Relaxed surfaces of ZnPd (P4/mmm)

Miller indices refer to the conventional cell with roughly a = 2.9 Å, c = 3.4 Å. A slab's termination, or an adsorbate's site, needn't be the most stable one. Unless it was free, the lattice is the bulk crystal's, which may come from another functional.

A (101) slab (4 Pd and 4 Zn atoms), relaxed in r2SCAN:
8
Lattice="2.8846 0 0 0 4.4178 0 0 0 20.8344" pbc="T T F"
Zn 0 0.272 7.034
Pd 1.442 2.491 7.277
Pd 1.442 0.372 9.281
Zn 0 2.593 9.391
Zn 0 0.592 11.444
Pd 1.442 2.813 11.554
Pd 1.442 0.694 13.557
Zn 0 2.913 13.801

A (101) slab with H added as an adsorbate (1 H, 8 Pd and 8 Zn atoms), relaxed in r2SCAN with the first 8 atoms held:
17
Lattice="2.8846 4.4178 0 -2.8846 4.4178 0 0 0 20.8344" pbc="T T F"
Zn 0 0.272 5.784
Zn 0 4.69 5.784
Pd -1.442 2.491 6.027
Pd 1.442 2.491 6.027
Pd -1.442 4.79 8.031
Pd 1.442 4.79 8.031
Zn 0 2.593 8.141
Zn 0 7.011 8.141
Zn 0 0.607 10.183
Zn 0 5.012 10.209
Pd -1.446 2.821 10.287
Pd 1.446 2.821 10.287
Pd -1.452 5.184 12.348
Pd 1.452 5.184 12.348
Zn 0 2.99 12.507
Zn 0 7.345 12.539
H 0 0.231 13.332

A (101) slab with H added as an adsorbate (1 H, 8 Pd and 8 Zn atoms), relaxed in r2SCAN with the first 8 atoms held:
17
Lattice="2.8846 4.4178 0 -2.8846 4.4178 0 0 0 20.8344" pbc="T T F"
Zn 0 0.272 5.784
Zn 0 4.69 5.784
Pd -1.442 2.491 6.027
Pd 1.442 2.491 6.027
Pd -1.442 4.79 8.031
Pd 1.442 4.79 8.031
Zn 0 2.593 8.141
Zn 0 7.011 8.141
Zn -0.008 0.618 10.179
Zn 0.008 5.036 10.179
Pd 1.442 2.825 10.326
Pd -1.442 2.852 10.278
Pd 1.442 5.215 12.277
Pd -1.442 5.268 12.339
Zn -0.019 3.032 12.546
Zn 0.019 7.45 12.546
H -1.442 4.108 13.548
